Relaxed structures from a DFT study of an adatom of H on free-standing monolayer 1T-ZrSe2

They can include metastable forms and reference structures, such as a clean host or a free molecule. Learned potentials proposed many of the starting structures, and made any amorphous part.

A slab (HSe72Zr36, charge -1), relaxed in HSE06:
109
Lattice="22.7534 0 0 -11.3767 19.705 0 0 0 19" pbc="T T F"
Se 1.981 1.142 7.261
Se 5.712 1.112 7.345
Se 9.482 1.104 7.338
Se 13.252 1.111 7.346
Se 16.984 1.142 7.262
Se 20.858 1.073 7.338
Se 0.018 4.388 7.321
Se 3.82 4.389 7.345
Se 15.144 4.389 7.345
Se 18.945 4.387 7.321
Se -1.895 7.667 7.319
Se 1.906 7.665 7.34
Se 5.698 7.657 7.337
Se 13.265 7.657 7.336
Se 17.058 7.665 7.34
Se -3.791 10.947 7.338
Se 0.002 10.947 7.338
Se 3.796 10.938 7.341
Se 7.589 10.918 7.345
Se 11.374 10.918 7.345
Se 15.168 10.938 7.34
Se 9.482 14.134 7.261
Se -5.683 14.229 7.319
Se -1.895 14.231 7.338
Se 1.894 14.229 7.32
Se 5.69 14.212 7.321
Se 13.274 14.211 7.321
Se -7.566 17.525 7.321
Se -3.784 17.521 7.341
Se -0.005 17.521 7.342
Se 3.777 17.525 7.322
Se 7.603 17.525 7.338
Se 11.36 17.525 7.337
Se 7.592 4.382 7.361
Se 11.371 4.382 7.361
Se 9.482 7.655 7.361
Zr 0.166 0.095 8.784
Zr 18.797 0.095 8.786
Zr -1.894 3.286 8.849
Zr 9.481 16.229 8.783
Zr -9.478 16.419 8.849
Zr 3.854 0.002 8.907
Zr 7.601 0.001 8.912
Zr 11.361 0.001 8.913
Zr 15.109 0.002 8.909
Zr 1.93 3.335 8.907
Zr 5.705 3.292 8.927
Zr 9.482 3.29 8.931
Zr 13.259 3.293 8.928
Zr 17.034 3.335 8.908
Zr -3.787 6.573 8.889
Zr -0.003 6.573 8.889
Zr 3.803 6.581 8.911
Zr 7.591 6.565 8.931
Zr 11.373 6.565 8.931
Zr 15.161 6.581 8.911
Zr 5.683 9.837 8.911
Zr 9.482 9.834 8.927
Zr 13.281 9.837 8.91
Zr -5.684 9.854 8.899
Zr -1.895 9.853 8.901
Zr 1.894 9.854 8.9
Zr -7.575 13.137 8.89
Zr -3.789 13.135 8.902
Zr 0 13.135 8.902
Zr 3.787 13.137 8.89
Zr 7.557 13.082 8.907
Zr 11.407 13.082 8.907
Zr -5.684 16.414 8.89
Zr -1.895 16.417 8.9
Zr 1.894 16.414 8.891
Zr 5.687 16.419 8.85
Se 9.482 18.61 10.276
Se 0.008 2.182 10.421
Se 18.956 2.183 10.422
Se -1.895 5.456 10.443
Se -7.598 15.334 10.443
Se 3.808 15.334 10.444
Se 7.596 15.323 10.422
Se 11.369 15.323 10.421
Se -9.482 18.619 10.421
Se 5.692 18.619 10.423
Se 3.8 2.193 10.469
Se 7.587 2.182 10.488
Se 11.376 2.182 10.488
Se 15.163 2.193 10.47
Se 1.892 5.48 10.486
Se 5.684 5.478 10.487
Se 9.482 5.473 10.509
Se 13.28 5.479 10.487
Se 17.072 5.48 10.486
Se -3.79 8.755 10.461
Se 0 8.755 10.461
Se 3.783 8.763 10.476
Se 7.579 8.759 10.487
Se 11.385 8.76 10.487
Se 15.18 8.764 10.475
Se -5.689 12.044 10.461
Se -1.895 12.041 10.476
Se 1.899 12.043 10.462
Se 5.681 12.043 10.486
Se 9.482 12.034 10.469
Se 13.282 12.043 10.486
Se -3.794 15.326 10.462
Se 0.004 15.326 10.463
Se -5.685 18.602 10.486
Se -1.895 18.598 10.476
Se 1.895 18.602 10.487
H 9.48 18.613 11.739

A slab (HSe72Zr36, charge +1), relaxed in rev-vdW-DF2:
109
Lattice="22.6628 0 0 -11.3314 19.6266 0 0 0 19" pbc="T T F"
Se 1.865 1.104 7.287
Se 5.686 1.108 7.289
Se 9.451 1.106 7.315
Se 13.213 1.106 7.315
Se 16.978 1.108 7.29
Se 20.8 1.105 7.29
Se 0 4.333 7.287
Se 3.879 4.42 7.25
Se 7.582 4.381 7.332
Se 11.332 4.38 7.342
Se 15.082 4.381 7.332
Se 18.785 4.42 7.252
Se -1.913 7.641 7.288
Se 1.914 7.641 7.288
Se 5.697 7.646 7.331
Se 16.967 7.646 7.332
Se -3.794 10.902 7.314
Se 0.001 10.909 7.291
Se 3.795 10.902 7.314
Se 7.571 10.895 7.342
Se 15.093 10.895 7.342
Se 9.447 14.142 7.332
Se 13.217 14.142 7.332
Se -5.675 14.161 7.314
Se -1.889 14.175 7.301
Se 1.89 14.175 7.301
Se 5.676 14.161 7.314
Se 11.332 17.329 7.252
Se -7.559 17.42 7.289
Se -3.773 17.444 7.292
Se 0.001 17.447 7.302
Se 3.774 17.444 7.292
Se 7.56 17.421 7.29
Se 9.454 7.639 7.362
Se 13.21 7.639 7.362
Se 11.332 10.891 7.362
Zr 2.051 3.364 8.741
Zr 20.613 3.366 8.743
Zr 11.333 19.439 8.744
Zr 0 6.552 8.825
Zr -7.546 19.623 8.826
Zr 7.548 19.623 8.827
Zr 5.732 3.27 8.908
Zr 9.462 3.271 8.919
Zr 13.202 3.271 8.919
Zr 16.932 3.271 8.909
Zr -3.809 6.6 8.909
Zr 3.81 6.599 8.908
Zr 7.572 6.552 8.943
Zr 15.092 6.552 8.944
Zr -5.674 9.83 8.918
Zr -1.88 9.826 8.872
Zr 1.882 9.825 8.872
Zr 5.675 9.829 8.918
Zr -7.544 13.068 8.918
Zr -3.77 13.089 8.886
Zr 0.001 13.089 8.885
Zr 3.772 13.089 8.886
Zr 7.545 13.068 8.918
Zr 11.332 13.065 8.944
Zr -9.408 16.299 8.909
Zr 9.41 16.299 8.909
Zr -5.651 16.357 8.873
Zr -1.883 16.353 8.886
Zr 1.885 16.353 8.886
Zr 5.653 16.357 8.873
Zr -3.77 19.614 8.873
Zr 0.001 19.619 8.887
Zr 3.771 19.614 8.873
Zr 11.332 6.548 8.955
Zr 9.448 9.811 8.955
Zr 13.216 9.811 8.955
Se 0.001 2.182 10.268
Se 3.76 2.189 10.418
Se 18.903 2.189 10.419
Se -1.886 5.434 10.418
Se 1.887 5.433 10.417
Se 0.001 8.705 10.443
Se -9.457 18.547 10.419
Se -5.68 18.545 10.445
Se 5.682 18.545 10.445
Se 9.459 18.547 10.419
Se 7.555 2.163 10.489
Se 11.332 2.165 10.498
Se 15.109 2.163 10.489
Se 5.662 5.45 10.489
Se 9.443 5.44 10.522
Se 13.221 5.44 10.522
Se 17.002 5.45 10.49
Se -3.761 8.733 10.488
Se 3.762 8.732 10.488
Se 7.544 8.729 10.521
Se 11.332 8.723 10.54
Se 15.12 8.729 10.522
Se -5.651 12.003 10.498
Se -1.883 11.991 10.466
Se 1.884 11.991 10.466
Se 5.652 12.002 10.497
Se 9.433 12.001 10.522
Se 13.231 12.001 10.522
Se -7.538 15.274 10.489
Se -3.777 15.271 10.467
Se 0.001 15.265 10.471
Se 3.778 15.27 10.467
Se 7.539 15.274 10.489
Se 11.332 15.27 10.49
Se -1.893 18.534 10.467
Se 1.894 18.534 10.467
H 0.009 2.186 11.75

A slab (HSe72Zr36, net moment 1 μB), relaxed in rev-vdW-DF2:
109
Lattice="22.6628 0 0 -11.3314 19.6266 0 0 0 19" pbc="T T F"
Se 1.985 1.143 7.249
Se 16.904 1.144 7.243
Se 5.691 1.104 7.329
Se 9.442 1.101 7.326
Se 13.195 1.106 7.323
Se 20.776 1.063 7.303
Se 0.022 4.37 7.296
Se 3.805 4.373 7.325
Se 7.563 4.365 7.344
Se 11.323 4.366 7.343
Se 15.082 4.375 7.323
Se 18.866 4.371 7.294
Se -1.888 7.638 7.299
Se 1.901 7.634 7.319
Se 5.677 7.626 7.324
Se 9.445 7.624 7.344
Se 13.211 7.628 7.327
Se 16.987 7.636 7.321
Se -3.777 10.904 7.319
Se 0 10.904 7.316
Se 3.782 10.893 7.319
Se 7.558 10.874 7.326
Se 11.332 10.875 7.331
Se 15.105 10.895 7.327
Se 9.446 14.065 7.251
Se -5.662 14.172 7.308
Se -1.889 14.174 7.319
Se 1.884 14.171 7.3
Se 5.67 14.151 7.297
Se 13.22 14.152 7.306
Se -7.535 17.457 7.305
Se -3.771 17.453 7.325
Se -0.008 17.453 7.32
Se 3.759 17.458 7.295
Se 7.579 17.457 7.305
Se 11.313 17.456 7.309
Zr 0.167 0.095 8.763
Zr 18.719 0.095 8.76
Zr -1.887 3.277 8.837
Zr 9.443 16.163 8.766
Zr -9.437 16.351 8.849
Zr 5.66 16.352 8.838
Zr 3.843 -0.001 8.914
Zr 7.573 -0.001 8.917
Zr 11.314 0 8.912
Zr 15.043 0 8.905
Zr 1.923 3.326 8.909
Zr 5.684 3.28 8.931
Zr 9.444 3.276 8.935
Zr 13.204 3.281 8.927
Zr 16.965 3.327 8.905
Zr 7.56 6.539 8.934
Zr 11.327 6.539 8.936
Zr -3.77 6.551 8.884
Zr -0.006 6.551 8.884
Zr 3.787 6.557 8.912
Zr 15.1 6.557 8.913
Zr -5.659 9.816 8.902
Zr -1.888 9.816 8.902
Zr 1.884 9.816 8.897
Zr 5.658 9.797 8.913
Zr 9.444 9.793 8.931
Zr 13.23 9.797 8.919
Zr 7.524 13.028 8.911
Zr 11.365 13.028 8.916
Zr -7.541 13.085 8.895
Zr -3.772 13.081 8.907
Zr -0.002 13.081 8.902
Zr 3.767 13.085 8.885
Zr -5.66 16.344 8.894
Zr -1.888 16.348 8.9
Zr 1.883 16.344 8.884
Se 9.442 18.537 10.274
Se 0.002 2.167 10.43
Se 18.883 2.167 10.428
Se 7.566 15.27 10.433
Se 11.317 15.27 10.438
Se -9.454 18.547 10.437
Se 5.676 18.545 10.429
Se 3.781 2.184 10.489
Se 7.557 2.173 10.511
Se 11.332 2.173 10.508
Se 15.107 2.182 10.484
Se -1.887 5.432 10.456
Se 1.88 5.459 10.498
Se 5.661 5.457 10.509
Se 9.444 5.451 10.526
Se 13.227 5.455 10.509
Se 17.008 5.457 10.497
Se -3.773 8.717 10.481
Se 0 8.718 10.48
Se 3.768 8.728 10.497
Se 7.547 8.725 10.509
Se 11.339 8.724 10.512
Se 15.12 8.726 10.502
Se -5.666 11.996 10.487
Se -1.886 11.993 10.494
Se 1.892 11.997 10.48
Se 5.655 11.997 10.499
Se 9.442 11.989 10.491
Se 13.231 11.997 10.507
Se -7.569 15.274 10.467
Se -3.778 15.265 10.486
Se 0.007 15.265 10.481
Se 3.794 15.274 10.457
Se -5.663 18.526 10.505
Se -1.886 18.525 10.5
Se 1.889 18.524 10.497
H 9.445 18.537 11.757

A slab (HSe72Zr36, charge -1), relaxed in rev-vdW-DF2:
109
Lattice="22.6628 0 0 -11.3314 19.6266 0 0 0 19" pbc="T T F"
Se 1.874 1.098 7.648
Se 5.651 1.083 7.614
Se 9.444 1.083 7.594
Se 13.236 1.083 7.614
Se 17.013 1.099 7.648
Se 3.752 4.347 7.636
Se 7.548 4.35 7.589
Se 11.339 4.35 7.588
Se 15.135 4.347 7.636
Se -1.888 7.615 7.648
Se 1.863 7.617 7.636
Se 5.646 7.621 7.587
Se 9.443 7.629 7.569
Se 13.241 7.621 7.587
Se 17.024 7.617 7.636
Se -3.763 10.893 7.614
Se -0.012 10.894 7.614
Se 3.765 10.903 7.589
Se 7.552 10.906 7.57
Se 11.335 10.906 7.57
Se 15.123 10.903 7.589
Se -5.659 14.178 7.594
Se -1.888 14.172 7.599
Se 1.883 14.178 7.594
Se 5.661 14.186 7.59
Se 9.443 14.198 7.589
Se 13.227 14.186 7.589
Se -3.778 17.447 7.599
Se 0.003 17.447 7.599
Se -7.555 17.462 7.614
Se 3.78 17.462 7.614
Se 7.555 17.476 7.637
Se 11.331 17.475 7.637
Se 20.775 1.173 7.766
Se -0.071 4.32 7.765
Se 18.958 4.32 7.765
Zr 11.336 6.537 9.15
Zr 9.443 9.813 9.148
Zr 3.764 0.009 9.227
Zr 7.552 0.004 9.185
Zr 11.335 0.004 9.184
Zr 15.122 0.008 9.226
Zr 5.648 3.267 9.188
Zr 9.444 3.271 9.167
Zr 13.239 3.268 9.187
Zr 3.765 6.533 9.203
Zr 7.552 6.537 9.15
Zr 15.124 6.533 9.202
Zr -5.654 9.799 9.188
Zr -1.889 9.797 9.225
Zr 1.878 9.799 9.188
Zr 5.66 9.811 9.151
Zr 13.227 9.811 9.151
Zr -7.554 13.084 9.168
Zr -3.779 13.08 9.184
Zr 0.003 13.079 9.184
Zr 3.778 13.084 9.168
Zr 7.552 13.09 9.152
Zr 11.335 13.089 9.152
Zr -9.448 16.372 9.188
Zr -5.671 16.356 9.184
Zr -1.888 16.355 9.177
Zr 1.894 16.356 9.185
Zr 5.672 16.372 9.189
Zr 9.445 16.369 9.204
Zr -0.014 0.027 9.258
Zr 18.903 0.025 9.258
Zr 1.855 3.271 9.257
Zr 17.032 3.268 9.258
Zr -3.761 6.514 9.259
Zr -0.016 6.516 9.258
Zr -1.888 3.271 9.581
Se 9.444 5.459 10.74
Se 7.558 8.724 10.731
Se 11.329 8.724 10.731
Se 5.672 11.99 10.741
Se 9.444 11.989 10.732
Se 13.215 11.99 10.741
Se 3.822 2.173 10.809
Se 7.567 2.181 10.76
Se 11.32 2.181 10.76
Se 15.065 2.174 10.809
Se 1.92 5.469 10.834
Se 5.685 5.458 10.762
Se 13.202 5.458 10.761
Se 16.966 5.47 10.834
Se 3.792 8.735 10.762
Se 15.094 8.735 10.761
Se -3.792 8.764 10.809
Se 0.017 8.763 10.809
Se -5.671 12.004 10.761
Se -1.888 12.011 10.775
Se 1.895 12.004 10.761
Se 7.552 15.246 10.763
Se 11.336 15.246 10.763
Se -7.548 15.255 10.761
Se -3.774 15.266 10.762
Se -0.002 15.266 10.762
Se 3.772 15.255 10.761
Se -9.414 18.501 10.809
Se -5.649 18.527 10.775
Se -1.888 18.533 10.762
Se 1.874 18.527 10.775
Se 5.639 18.502 10.809
Se 9.443 18.501 10.834
Se 0.167 2.085 10.944
Se 18.72 2.084 10.944
Se -1.888 5.643 10.944
H -1.887 3.267 11.431
